Relaxed point defects in SbInO4 (Cmmm)

Each is one defect in a periodic cell, named by the atoms that it adds and removes. Nearby atoms may have rearranged, and its site needn't be the most stable one. Unless it was free, the lattice is the bulk crystal's, which may come from another functional.

O in place of one Sb atom (In12O49Sb11, charge -1, atomic moments summing to 1.7 μB), loosely relaxed in r2SCAN+rVV10:
72
Lattice="6.6404 -6.9284 0 6.6404 6.9284 0 6.6404 0 9.554" pbc="T T T"
Sb 9.941 -3.457 0.002
O 4.616 -0.036 0.01
Sb 6.603 -0.037 0.005
O 8.028 3.389 0.005
In 6.62 -3.575 1.586
O 3.246 -2.19 1.591
O 9.934 -2.209 1.589
O 6.639 -1.292 1.579
In 3.254 -0.023 1.622
In 9.981 0.016 1.588
O 6.556 1.262 1.558
O 3.295 2.17 1.562
O 10.037 2.209 1.576
In 6.629 3.475 1.607
O 13.134 1.311 1.74
O 6.873 5.508 1.901
Sb 13.268 0.034 3.136
O 8.554 0.06 3.144
Sb 9.938 -3.479 3.184
O 11.861 -3.507 3.191
O 8.014 -3.448 3.189
O 4.688 -0.053 3.174
O 11.307 -0.127 3.203
Sb 6.62 -0.002 3.154
O 15.243 0.168 3.223
O 8.044 3.287 3.198
Sb 9.964 3.465 3.191
O 11.883 3.622 3.2
In 9.939 0.004 4.741
O 6.563 1.317 4.693
O 9.98 -4.726 4.808
In 6.631 -3.436 4.78
In 13.28 -3.401 4.759
O 9.882 -2.195 4.766
O 6.704 -1.219 4.789
O 13.36 -1.238 4.786
In 16.605 0.003 4.792
O 13.229 1.291 4.814
O 10.05 2.21 4.795
O 9.898 4.742 4.77
O 11.877 -3.29 6.334
O 11.352 -0.06 6.321
Sb 13.29 -0.002 6.348
O 8.59 0.121 6.332
Sb 6.633 0.154 6.325
O 8.01 -3.491 6.389
Sb 9.956 -3.435 6.366
O 4.711 -0.193 6.365
O 15.227 0.065 6.4
O 8.033 3.483 6.353
Sb 9.961 3.494 6.37
O 11.905 3.572 6.403
O 13.102 -5.539 7.731
In 13.262 -3.493 7.945
In 10.011 0.014 7.879
O 9.908 -2.176 7.957
O 16.566 -2.188 7.978
O 6.993 -1.258 7.974
O 13.276 -1.269 7.959
In 16.618 0.032 7.966
O 13.19 1.239 7.972
O 9.983 2.198 7.96
O 16.655 2.213 7.957
In 13.28 3.391 7.988
O 7.157 -0.54 9.205
O 8.46 -0.17 9.39
O 14.65 -3.473 9.543
Sb 9.963 -3.445 9.548
O 11.885 -3.334 9.547
O 17.981 -0.291 9.547
O 15.191 0.048 9.552
O 11.887 3.496 9.553

O in place of one Sb atom (In12O49Sb11, charge -3), loosely relaxed in r2SCAN+rVV10:
72
Lattice="6.6404 -6.9284 0 6.6404 6.9284 0 6.6404 0 9.554" pbc="T T T"
O 4.6 -0.017 0.019
Sb 6.569 -0.018 0.017
O 8.028 3.394 0.001
In 10.026 -0.004 1.535
O 3.237 2.165 1.538
In 6.623 -3.568 1.586
O 3.255 -2.198 1.616
O 9.969 -2.239 1.632
O 6.594 -1.29 1.595
In 3.155 -0.026 1.598
O 6.55 1.284 1.571
O 10.042 2.222 1.563
In 6.629 3.52 1.605
O 6.7 -5.589 1.77
O 6.828 5.472 2.072
O 8.567 0.032 3.115
O 11.852 -3.608 3.189
Sb 9.931 -3.518 3.18
O 8.014 -3.391 3.204
O 4.673 -0.024 3.154
Sb 6.617 0.014 3.153
O 11.321 0.037 3.208
Sb 13.283 0.059 3.157
O 8.049 3.216 3.197
Sb 9.958 3.438 3.181
O 11.881 3.564 3.204
O 15.26 0.161 3.281
In 13.281 -3.375 4.733
O 9.942 -2.207 4.748
In 9.952 -0.012 4.726
O 6.594 1.316 4.697
O 9.943 -4.739 4.811
In 6.63 -3.427 4.781
O 6.677 -1.22 4.772
O 13.315 -1.216 4.834
O 13.261 1.315 4.846
O 10.031 2.2 4.804
O 9.913 4.727 4.751
In 9.986 6.914 4.81
O 11.885 -3.348 6.315
O 11.338 -0.008 6.345
O 8.608 0.058 6.293
Sb 6.652 0.152 6.339
O 8.027 3.55 6.324
O 8.019 -3.476 6.375
Sb 9.963 -3.442 6.357
O 4.722 -0.125 6.36
Sb 13.289 0.026 6.379
O 15.238 0.043 6.433
Sb 9.949 3.48 6.361
O 11.895 3.544 6.391
O 13.265 -5.49 7.688
In 13.269 -3.472 7.933
O 9.949 -2.185 7.923
O 16.579 -2.211 7.936
O 6.91 -1.279 7.874
In 9.957 0.031 7.899
O 16.641 2.232 7.946
O 13.221 -1.256 7.96
In 16.66 0.024 8.016
O 13.179 1.278 7.974
O 9.931 2.204 7.964
In 13.283 3.446 7.979
O 7.099 -0.658 9.176
O 8.549 -0.438 9.401
Sb 9.962 -3.431 9.542
O 14.653 -3.359 9.541
O 11.887 -3.316 9.542
O 17.908 -0.222 9.544
O 11.886 3.44 9.55
Sb 16.585 -3.42 9.552
O 15.123 0.035 9.552

O in place of one Sb atom (In12O49Sb11, charge -5), loosely relaxed in r2SCAN+rVV10:
72
Lattice="6.6404 -6.9284 0 6.6404 6.9284 0 6.6404 0 9.554" pbc="T T T"
O 8.28 -5.173 0.01
O 4.659 -0.093 0
Sb 6.607 -0.032 0.002
O 8.51 0.084 0.001
O 1.947 0.309 0.006
O 7.988 3.312 0.001
Sb 9.925 3.401 0
In 6.653 -3.615 1.559
O 9.925 -2.306 1.613
O 6.609 -1.293 1.602
In 10.062 -0.079 1.551
In 3.266 -0.029 1.627
O 6.52 1.265 1.594
O 10.006 2.182 1.603
In 6.574 3.515 1.596
O 9.837 4.717 1.555
O 3.492 2.137 1.722
O 6.891 5.507 1.88
O 12.894 1.386 2.028
O 8.58 0.042 3.104
O 8.041 -3.551 3.178
Sb 9.976 -3.486 3.213
O 4.669 -0.126 3.196
Sb 13.245 -0.068 3.161
Sb 6.622 -0.029 3.158
O 15.216 0.181 3.24
O 8.023 3.243 3.201
Sb 9.943 3.452 3.163
O 11.859 3.695 3.175
O 11.899 -3.427 3.264
O 11.29 -0.342 3.269
O 6.754 -1.296 4.709
O 6.541 1.221 4.709
O 10.059 2.179 4.735
In 13.284 3.419 4.736
O 9.821 4.703 4.748
O 10.06 -4.751 4.819
O 9.81 -2.227 4.806
O 13.397 -1.295 4.849
In 9.912 -0.017 4.753
In 16.552 -0.017 4.801
O 13.18 1.221 4.844
In 6.646 3.417 4.814
O 8.578 0.18 6.312
Sb 9.978 3.443 6.342
O 11.901 3.492 6.292
O 11.291 6.607 6.288
O 8.02 -3.688 6.352
Sb 9.94 -3.477 6.389
O 11.855 -3.228 6.372
Sb 6.606 -0.058 6.397
O 11.307 -0.119 6.361
Sb 13.26 -0.022 6.398
O 15.218 0.044 6.45
O 8.043 3.391 6.37
O 12.918 -5.529 7.529
O 6.888 -1.414 7.677
O 10.12 2.137 7.834
O 16.571 -2.304 7.94
In 9.899 -0.029 7.93
O 16.646 2.184 7.949
In 13.288 -3.59 7.984
O 9.834 -2.211 7.997
O 13.247 -1.29 7.951
In 16.696 -0.079 8.003
O 13.162 1.266 7.965
In 13.219 3.521 7.959
O 11.857 -3.395 9.553
O 14.598 -2.952 9.55
O 17.931 -0.134 9.552
Sb 9.827 3.289 9.553
O 11.809 3.396 9.552

O in place of one Sb atom (In12O49Sb11, charge -2, atomic moments summing to 0.8 μB), loosely relaxed in r2SCAN+rVV10:
72
Lattice="6.6404 -6.9284 0 6.6404 6.9284 0 6.6404 0 9.554" pbc="T T T"
O 4.634 -0.062 0.015
Sb 6.618 -0.02 0.012
O 8.036 3.335 0.004
O 5.256 3.542 0.001
In 6.613 -3.586 1.587
O 9.906 -2.215 1.587
O 6.679 -1.287 1.579
In 3.159 -0.048 1.574
In 10.001 0.019 1.601
O 6.554 1.276 1.56
O 3.324 2.173 1.551
O 10.074 2.204 1.572
In 6.654 3.545 1.611
O 9.85 4.718 1.596
O 13.016 1.327 1.799
O 7.004 5.494 2.048
O 4.667 -0.086 3.134
O 8.554 0.089 3.148
O 8.603 -6.612 3.232
O 8.017 -3.494 3.188
Sb 9.94 -3.492 3.182
O 11.862 -3.47 3.184
O 11.304 -0.201 3.225
Sb 6.607 0.007 3.153
Sb 13.273 0.032 3.157
O 8.056 3.172 3.212
Sb 9.961 3.447 3.192
O 11.876 3.666 3.203
O 6.516 1.308 4.698
O 10.03 -4.726 4.812
In 6.63 -3.441 4.776
In 13.284 -3.396 4.755
O 9.847 -2.198 4.762
O 6.737 -1.223 4.771
O 13.408 -1.234 4.836
In 3.318 -0.001 4.77
In 9.936 0.001 4.754
O 13.182 1.292 4.838
O 10.108 2.21 4.799
O 9.837 4.734 4.76
O 11.88 -3.229 6.333
O 4.697 -0.254 6.334
Sb 6.631 0.136 6.336
O 8.595 0.198 6.32
O 8.021 -3.544 6.376
Sb 9.965 -3.434 6.355
O 11.342 -0.09 6.352
Sb 13.285 0.008 6.374
O 15.229 0.116 6.399
O 8.04 3.412 6.352
Sb 9.966 3.491 6.37
O 11.906 3.603 6.398
O 12.962 -5.517 7.672
In 13.264 -3.51 7.944
O 7.039 -1.274 7.867
In 9.982 0.01 7.908
In 16.648 0.051 7.946
O 10.041 -4.706 7.95
O 9.876 -2.187 7.956
O 16.529 -2.186 7.972
O 13.318 -1.265 7.974
O 13.177 1.261 7.981
O 10.029 2.207 7.957
In 13.292 3.435 7.983
O 7.166 -0.692 9.181
O 8.442 -0.004 9.355
Sb 9.964 -3.451 9.548
O 14.653 -3.511 9.542
Sb 16.589 -3.46 9.55
O 11.883 -3.305 9.545
O 17.975 -0.347 9.543
O 15.213 0.078 9.549

O in place of one Sb atom (In12O49Sb11, charge -4, atomic moments summing to 0.8 μB), loosely relaxed in r2SCAN+rVV10:
72
Lattice="6.6404 -6.9284 0 6.6404 6.9284 0 6.6404 0 9.554" pbc="T T T"
O 8.28 -5.164 0.008
O 5.216 -3.396 -0.001
O 4.672 -0.099 -0.001
Sb 6.632 -0.048 0.002
O 8.58 0.063 0.002
O 1.932 0.317 0.004
Sb 3.19 3.291 0.001
O 7.994 3.296 0
In 6.656 -3.635 1.557
O 9.949 -2.262 1.598
O 6.641 -1.291 1.604
In 10.009 -0.052 1.609
In 3.264 -0.023 1.613
O 6.553 1.252 1.58
O 10.017 2.163 1.585
In 6.586 3.512 1.596
O 9.831 4.707 1.564
O 3.499 2.162 1.715
O 6.873 5.514 1.858
O 12.82 1.346 1.955
Sb 13.233 -0.067 3.147
O 8.56 0.065 3.147
O 8.049 -3.554 3.165
Sb 9.987 -3.465 3.21
O 4.663 -0.127 3.182
Sb 6.608 -0.025 3.173
O 15.2 0.211 3.213
O 8.032 3.228 3.198
Sb 9.952 3.44 3.169
O 11.866 3.685 3.171
O 11.907 -3.418 3.26
O 11.267 -0.347 3.266
In 6.654 -3.504 4.738
O 6.748 -1.294 4.721
O 6.514 1.225 4.734
O 10.068 2.18 4.744
O 9.813 4.707 4.742
O 10.071 -4.749 4.807
O 9.808 -2.224 4.813
O 13.39 -1.295 4.836
In 9.903 -0.011 4.783
In 16.542 -0.011 4.77
O 13.153 1.225 4.819
In 6.655 3.424 4.813
O 8.561 0.21 6.34
Sb 9.987 3.462 6.342
O 11.907 3.504 6.294
O 11.267 6.598 6.291
O 8.03 -3.705 6.354
Sb 9.95 -3.491 6.384
O 11.865 -3.244 6.38
Sb 6.593 -0.06 6.408
O 11.302 -0.123 6.374
Sb 13.247 -0.021 6.381
O 15.2 0.066 6.408
O 8.05 3.379 6.386
O 12.836 -5.576 7.606
O 6.871 -1.413 7.692
O 10.132 2.162 7.84
O 13.282 -1.288 7.949
In 16.643 -0.058 7.947
In 9.899 -0.022 7.944
In 13.293 -3.62 7.991
O 16.589 -2.264 7.954
O 9.83 -2.222 7.987
O 13.195 1.252 7.976
O 16.658 2.161 7.968
In 13.229 3.514 7.958
O 14.605 -2.943 9.552
O 18.018 -0.224 9.552
O 11.813 3.432 9.552
Sb 16.564 3.417 9.553

O in place of one In atom (In11O49Sb12, charge +1, atomic moments summing to 1.8 μB), loosely relaxed in r2SCAN+rVV10:
72
Lattice="6.6404 -6.9284 0 6.6404 6.9284 0 6.6404 0 9.554" pbc="T T T"
O 8.032 -3.424 0.004
Sb 13.1 0.002 0.027
Sb 9.972 3.441 0.004
Sb 3.336 3.461 0.002
O 8.032 3.534 0
O 4.723 0.075 0.06
O 1.93 0.041 0.358
O 6.536 -5.662 1.585
In 6.622 -3.43 1.584
O 3.448 -2.273 1.583
O 10.004 -2.169 1.582
O 6.65 -1.266 1.583
O 13.161 -1.268 1.585
O 2.594 -0.208 1.585
In 9.818 -0.015 1.583
O 6.749 1.257 1.586
O 9.9 2.144 1.584
O 3.283 2.228 1.582
In 6.645 3.419 1.584
O 8.569 -6.878 2.811
Sb 13.099 0.001 3.144
O 4.722 0.062 3.108
Sb 9.974 -3.467 3.162
O 11.913 -3.5 3.182
O 8.03 -3.418 3.163
O 8.536 -0.064 3.229
Sb 6.614 -0.001 3.189
O 11.21 0.039 3.184
Sb 9.972 3.442 3.163
O 11.911 3.355 3.194
O 8.033 3.535 3.168
O 13.293 -1.261 4.68
In 3.458 -0.002 4.693
O 13.394 1.245 4.674
O 10.006 4.739 4.745
O 9.921 -4.747 4.753
In 6.66 -3.454 4.766
O 10.005 -2.207 4.775
O 6.616 -1.267 4.815
In 9.898 -0.009 4.825
O 6.72 1.257 4.824
O 9.906 2.195 4.777
In 6.659 3.44 4.765
O 15.26 -0.059 6.23
O 11.386 0.05 6.323
Sb 13.319 -0.007 6.318
Sb 9.971 -3.467 6.361
O 11.91 -3.522 6.363
O 8.032 -3.407 6.36
O 4.747 0.048 6.399
Sb 6.68 -0.007 6.407
O 11.91 3.408 6.359
O 8.032 3.52 6.362
Sb 9.971 3.462 6.359
O 8.62 -0.061 6.494
O 16.644 -2.208 7.947
O 13.254 -1.267 7.907
In 16.541 -0.009 7.897
O 13.359 1.258 7.901
O 16.548 2.195 7.944
In 13.299 -3.454 7.956
O 10.011 -2.192 7.977
In 10.099 -0.006 8.031
O 9.921 2.179 7.966
In 13.299 3.443 7.957
O 13.295 5.668 8.044
O 13.396 -5.683 8.05
O 11.912 -3.574 9.528
O 15.177 -0.068 9.491
Sb 13.255 -0.001 9.534
O 17.852 0.038 9.537
O 11.914 3.426 9.54

O in place of one In atom (In11O49Sb12, charge -1), loosely relaxed in r2SCAN+rVV10:
72
Lattice="6.6404 -6.9284 0 6.6404 6.9284 0 6.6404 0 9.554" pbc="T T T"
Sb 9.94 -3.489 0.033
O 5.233 -3.441 0.01
Sb 0.021 -0.002 0.001
Sb 6.779 0.025 0.03
Sb 9.926 3.438 0.027
O 5.245 3.45 0.004
O 1.896 -0.019 0.089
O 4.75 0.325 0.338
O 6.539 -5.656 1.593
O 9.871 -4.689 1.59
In 6.641 -3.499 1.591
O 9.966 -2.16 1.59
O 6.729 -1.262 1.59
O 13.157 -1.275 1.59
O 4.308 -0.335 1.589
In 10.068 -0.023 1.591
O 6.878 1.293 1.593
O 9.969 2.116 1.594
In 6.648 3.499 1.591
O 9.796 4.622 1.589
O 4.751 0.319 2.848
Sb 9.939 -3.488 3.148
O 15.177 -0.038 3.097
O 11.885 -3.479 3.177
O 7.993 -3.404 3.204
Sb 6.778 0.022 3.152
O 8.678 -0.045 3.218
O 11.367 0.013 3.247
Sb 13.303 -0.005 3.182
O 7.985 3.389 3.221
Sb 9.924 3.442 3.156
O 11.872 3.497 3.17
In 3.213 0.001 4.622
O 6.578 -1.253 4.709
O 6.611 1.265 4.732
O 9.939 -4.743 4.765
In 13.237 -3.448 4.78
O 9.967 -2.214 4.78
O 13.21 -1.269 4.832
In 10.008 -0.015 4.849
O 13.235 1.268 4.827
O 9.953 2.192 4.788
In 13.243 3.453 4.766
O 9.951 4.732 4.75
O 4.655 0.002 6.215
Sb 6.603 -0.001 6.337
Sb 9.935 -3.463 6.368
O 11.874 -3.467 6.378
O 7.996 -3.449 6.363
O 8.544 -0.017 6.378
Sb 13.243 -0.002 6.399
O 15.184 -0.019 6.357
O 7.997 3.477 6.37
Sb 9.935 3.465 6.368
O 11.874 3.455 6.361
O 11.293 0.001 6.522
O 13.234 -5.66 7.908
In 16.648 -0.016 7.886
O 16.593 2.191 7.946
O 13.216 5.66 7.906
In 13.249 -3.474 7.968
O 9.944 -2.197 7.989
O 16.606 -2.213 7.955
O 13.22 -1.253 8.028
O 13.25 1.266 8.003
O 9.936 2.185 7.971
In 13.242 3.483 7.955
In 9.85 0 8.115
O 14.635 -3.4 9.532
O 15.32 -0.038 9.518
O 18.007 0.012 9.488
O 14.626 3.377 9.516

O in place of one In atom (In11O49Sb12, charge -3), loosely relaxed in r2SCAN+rVV10:
72
Lattice="6.6404 -6.9284 0 6.6404 6.9284 0 6.6404 0 9.554" pbc="T T T"
Sb 3.346 -3.454 0.044
O 5.292 -3.464 0.002
Sb 6.641 -0.015 0.023
Sb 13.266 0 0.036
Sb 3.351 3.402 0.037
O 8.041 3.42 0.007
O 5.293 3.51 0.004
O 4.767 -0.039 0.082
O 1.929 -0.556 0.293
In 6.673 -3.487 1.599
O 3.34 -2.266 1.613
O 9.951 -2.182 1.607
O 6.801 -1.299 1.604
O 13.104 -1.298 1.633
In 9.957 -0.029 1.605
O 6.739 1.271 1.605
O 13.102 1.258 1.618
O 10.007 2.133 1.598
O 3.414 2.224 1.618
In 6.655 3.455 1.611
O 4.777 -0.081 3.14
O 15.12 0.048 3.134
O 8.047 -3.517 3.198
Sb 9.995 -3.501 3.169
O 11.936 -3.427 3.228
Sb 6.64 -0.015 3.186
O 8.589 0.035 3.237
Sb 13.252 -0.018 3.205
O 8.046 3.391 3.202
Sb 9.993 3.461 3.163
O 11.938 3.461 3.208
O 11.307 -0.031 3.259
In 3.306 -0.014 4.568
O 10.013 -4.738 4.791
In 6.683 -3.476 4.786
O 9.936 -2.214 4.789
O 6.771 -1.288 4.819
O 13.261 -1.296 4.824
O 6.667 1.265 4.819
O 13.189 1.269 4.833
O 10.024 2.199 4.799
In 6.686 3.45 4.796
O 9.93 4.712 4.767
In 9.937 -0.004 4.867
O 4.677 -0.112 6.274
O 15.234 0.015 6.3
O 8.051 -3.513 6.39
Sb 9.988 -3.474 6.38
O 11.922 -3.423 6.371
O 11.337 -0.062 6.448
Sb 6.623 -0.013 6.38
Sb 13.286 -0.015 6.386
O 8.061 3.395 6.394
Sb 10.004 3.484 6.376
O 11.941 3.571 6.365
O 8.584 0.042 6.502
O 13.04 -5.668 7.91
O 13.357 -1.292 7.948
In 16.613 -0.011 7.906
O 13.304 1.269 7.945
O 10.119 2.216 7.933
In 13.296 -3.492 7.967
O 9.969 -2.217 7.971
O 16.595 -2.21 7.977
O 16.645 2.194 7.972
In 13.3 3.457 7.975
O 13.293 5.663 7.976
In 10.005 -0.011 8.155
O 8.437 0.961 9.414
O 14.687 -3.427 9.54
O 17.957 -0.062 9.532
O 15.229 0.032 9.521

O in place of one In atom (In11O49Sb12, charge -2, atomic moments summing to 0.9 μB), loosely relaxed in r2SCAN+rVV10:
72
Lattice="6.6404 -6.9284 0 6.6404 6.9284 0 6.6404 0 9.554" pbc="T T T"
Sb 3.344 -3.457 0.038
Sb 6.638 -0.011 0.022
Sb 3.348 3.446 0.03
O 8.038 3.435 0.006
O 4.766 -0.052 0.071
Sb 13.143 -0.014 0.05
O 1.959 -0.601 0.257
In 6.658 -3.456 1.6
O 3.336 -2.265 1.607
O 9.943 -2.163 1.606
O 6.787 -1.283 1.61
O 13.113 -1.288 1.607
In 9.908 -0.013 1.616
O 6.725 1.265 1.61
O 13.126 1.254 1.588
O 9.996 2.138 1.599
O 3.386 2.241 1.591
In 6.653 3.437 1.607
O 15.124 0.017 3.115
O 8.034 -3.509 3.195
Sb 9.98 -3.5 3.164
O 11.924 -3.438 3.212
O 4.777 -0.065 3.159
Sb 6.635 -0.01 3.21
O 8.577 0.035 3.245
O 11.314 -0.018 3.234
Sb 13.257 -0.014 3.216
O 8.036 3.412 3.2
Sb 9.982 3.468 3.166
O 11.929 3.455 3.206
In 3.311 -0.01 4.567
O 9.998 -4.737 4.781
In 6.669 -3.47 4.79
O 9.946 -2.211 4.785
O 6.766 -1.285 4.843
O 13.267 -1.297 4.815
In 9.935 -0.004 4.845
O 6.69 1.267 4.842
O 13.217 1.273 4.82
O 10.01 2.198 4.797
In 6.669 3.448 4.794
O 9.941 4.719 4.772
O 4.708 -0.063 6.318
O 15.247 0.02 6.279
O 8.046 -3.496 6.388
Sb 9.983 -3.473 6.374
O 11.918 -3.458 6.381
O 11.37 -0.053 6.38
Sb 6.651 -0.009 6.4
Sb 13.313 -0.012 6.371
O 8.05 3.409 6.389
Sb 9.99 3.476 6.374
O 11.928 3.554 6.378
O 8.612 0.033 6.522
O 13.354 -1.282 7.938
In 16.57 0 7.887
O 13.292 1.265 7.937
O 10.07 2.21 7.949
O 13.174 -5.678 7.996
In 13.303 -3.461 7.969
O 9.973 -2.204 7.969
O 16.579 -2.2 7.971
O 16.635 2.199 7.969
In 13.304 3.441 7.973
O 13.311 5.667 8.028
In 10.137 -0.003 8.064
O 15.213 0.031 9.518
O 17.878 -0.049 9.528
O 11.928 -3.469 9.553
O 14.683 -3.497 9.55
O 8.54 0.79 9.553
O 11.93 3.525 9.553

Sb in place of one O atom (In12O47Sb13, charge +1), loosely relaxed in r2SCAN+rVV10:
72
Lattice="6.6404 -6.9284 0 6.6404 6.9284 0 6.6404 0 9.554" pbc="T T T"
O 5.228 -3.371 0.026
O 11.082 0.074 0.269
In 6.756 -3.152 1.584
O 9.776 -2.351 1.592
O 3.251 -2.197 1.596
O 6.869 -1.121 1.592
In 9.435 -0.335 1.589
In 3.393 -0.038 1.59
O 6.49 1.311 1.594
Sb 11.866 1.395 1.607
O 3.384 2.126 1.593
O 9.975 2.221 1.582
In 6.621 3.463 1.587
O 6.94 5.521 1.565
O 11.052 0.108 2.92
O 7.988 -3.673 3.18
Sb 9.949 -3.566 3.203
O 11.872 -3.41 3.183
O 4.715 -0.167 3.193
Sb 6.583 0.101 3.23
O 7.998 3.358 3.206
O 11.861 3.495 3.15
Sb 9.896 3.557 3.24
Sb 13.55 -0.096 3.293
O 15.449 0.025 3.259
O 8.474 0.25 3.279
O 9.877 -2.188 4.689
O 6.683 -1.272 4.739
In 9.993 0.056 4.733
O 10.022 -4.743 4.821
In 13.254 -3.473 4.794
O 13.42 -1.313 4.841
O 6.463 1.298 4.811
O 10.027 2.252 4.793
In 13.256 3.421 4.794
O 9.896 4.779 4.807
In 3.431 0.018 4.88
O 13.316 1.266 4.944
Sb 9.948 -3.408 6.347
O 11.392 -0.147 6.279
Sb 6.684 -0.022 6.335
O 8.622 0.03 6.308
O 8.023 -3.471 6.362
O 11.873 -3.308 6.362
Sb 13.335 -0.019 6.418
O 15.273 0.034 6.439
O 8.021 3.447 6.376
Sb 9.946 3.517 6.393
O 11.875 3.599 6.369
O 4.746 -0.169 6.457
O 6.638 1.269 7.799
O 10.051 -4.673 7.945
In 13.249 -3.515 7.941
O 9.89 -2.149 7.933
O 6.763 -1.311 7.913
In 10.067 0.013 7.858
O 13.114 1.301 7.93
O 10.023 2.181 7.916
In 13.257 3.458 7.943
O 16.521 -2.193 8.045
O 13.332 -1.266 8.002
In 16.648 0.056 8.013
O 14.632 -3.664 9.548
Sb 9.904 -3.375 9.502
O 11.356 -0.156 9.541
Sb 6.899 -0.114 9.479
O 8.802 0.039 9.482
Sb 13.225 0.102 9.511
O 15.117 0.255 9.458
O 14.647 3.34 9.524
Sb 9.948 3.358 9.531
O 11.869 3.514 9.55

Sb in place of one O atom (In12O47Sb13, charge +3), loosely relaxed in r2SCAN+rVV10:
72
Lattice="6.6404 -6.9284 0 6.6404 6.9284 0 6.6404 0 9.554" pbc="T T T"
O 8.012 -3.751 -0.001
Sb 10.023 -3.343 0.001
Sb 1.302 1.074 0.004
O 7.951 3.683 0
O 3.403 2.219 1.499
O 6.777 -5.599 1.608
In 6.539 -3.399 1.632
O 3.32 -2.155 1.588
O 9.936 -2.173 1.589
O 6.63 -1.282 1.594
In 9.973 0.076 1.613
O 6.661 1.2 1.567
O 9.869 2.256 1.567
In 3.552 -0.029 1.673
In 6.694 3.269 1.697
O 13.051 -1.495 1.971
O 8.017 -3.44 3.136
O 15.276 -0.02 3.091
O 11.874 -3.658 3.207
Sb 9.95 -3.466 3.192
Sb 6.709 -0.024 3.218
O 8.621 -0.044 3.172
Sb 13.315 0.009 3.217
O 11.384 0.23 3.181
O 8.037 3.484 3.234
Sb 9.945 3.478 3.219
O 11.862 3.45 3.211
O 4.788 0.031 3.269
In 9.973 -6.904 4.789
O 9.884 -4.728 4.766
In 6.637 -3.462 4.761
In 13.278 -3.463 4.792
O 9.998 -2.175 4.75
O 6.676 -1.273 4.771
O 13.317 -1.275 4.783
In 9.976 0.025 4.763
O 6.786 1.267 4.769
O 13.425 1.267 4.783
O 9.885 2.199 4.784
O 9.993 4.753 4.804
Sb 9.945 -3.452 6.335
O 11.863 -3.488 6.342
O 8.036 -3.447 6.318
Sb 6.674 0.01 6.337
O 11.429 0.033 6.285
Sb 13.349 -0.023 6.334
O 11.872 3.27 6.347
O 15.26 -0.045 6.38
O 4.743 0.233 6.371
O 8.017 3.482 6.416
Sb 9.95 3.461 6.36
O 8.635 -0.013 6.461
O 13.052 5.433 7.58
In 13.179 -3.4 7.919
In 10.188 -0.028 7.879
In 16.613 0.078 7.938
In 13.335 3.269 7.857
O 13.417 -5.602 7.952
O 9.962 -2.155 7.963
O 16.574 -2.175 7.963
O 13.27 -1.282 7.957
O 13.304 1.2 7.985
O 16.509 2.255 7.986
O 10.043 2.221 8.055
O 11.876 -3.454 9.553
Sb 9.927 -3.414 9.553
Sb 13.34 -0.067 9.552
O 15.245 -0.052 9.553
O 17.903 -0.137 9.552
O 11.376 -0.013 9.552
O 12.027 3.887 9.553
Sb 12.899 5.824 9.552

Sb in place of one O atom (In12O47Sb13, charge +5), loosely relaxed in r2SCAN+rVV10:
72
Lattice="6.6404 -6.9284 0 6.6404 6.9284 0 6.6404 0 9.554" pbc="T T T"
O 8.094 -3.575 0.03
O 1.91 -0.05 0.022
O 7.993 3.557 0.007
O 5.251 -3.55 0.091
O 8.484 -0.346 0.109
O 11.427 0.257 0.076
In 7.881 -2.261 1.586
O 10.025 -2.268 1.589
O 3.331 -2.224 1.591
O 6.219 -1.161 1.591
O 13.196 -1.165 1.591
In 9.969 -0.079 1.591
In 3.332 -0.035 1.591
O 6.748 1.299 1.591
O 3.376 2.155 1.59
O 10.153 2.157 1.592
Sb 12.242 2.154 1.595
In 6.63 3.462 1.59
O 8.484 -0.344 3.072
O 11.427 0.256 3.106
O 11.891 3.382 3.092
O 8.095 -3.566 3.151
O 11.974 -3.52 3.21
O 15.19 -0.046 3.16
Sb 6.525 0.086 3.197
O 4.614 0.224 3.222
Sb 9.891 3.546 3.245
O 7.992 3.553 3.173
Sb 10.072 -3.627 3.251
Sb 13.316 -0.234 3.375
In 6.7 -3.501 4.734
O 10.071 -2.241 4.739
O 6.493 -1.287 4.689
In 9.911 -0.04 4.742
O 9.884 2.188 4.717
O 9.953 -4.789 4.842
In 16.562 -0.009 4.834
O 13.357 1.172 4.802
O 6.755 1.251 4.77
In 6.664 3.371 4.848
O 10.038 4.754 4.78
O 13.18 -1.405 4.881
O 8.065 -3.407 6.334
O 8.538 -0.173 6.319
Sb 6.604 -0.058 6.299
O 11.321 0.038 6.322
O 11.923 3.349 6.287
O 11.924 -3.583 6.448
Sb 9.997 -3.476 6.374
O 15.179 -0.172 6.416
Sb 13.245 -0.06 6.436
O 4.68 0.046 6.412
O 8.064 3.518 6.401
Sb 9.996 3.452 6.36
In 9.92 -0.01 7.9
O 6.719 1.173 7.933
O 9.956 2.137 7.891
In 13.305 3.373 7.886
O 13.178 5.526 7.855
In 13.339 -3.502 8.001
O 10.049 -2.176 7.956
O 13.132 -1.287 8.048
In 16.552 -0.041 7.994
O 13.395 1.252 7.965
O 16.521 2.187 8.018
O 10.063 4.684 7.996
Sb 13.316 6.697 9.362
Sb 9.893 -3.384 9.49
Sb 13.165 0.089 9.539
O 11.253 0.226 9.513
Sb 10.071 3.299 9.481
O 11.974 3.406 9.525
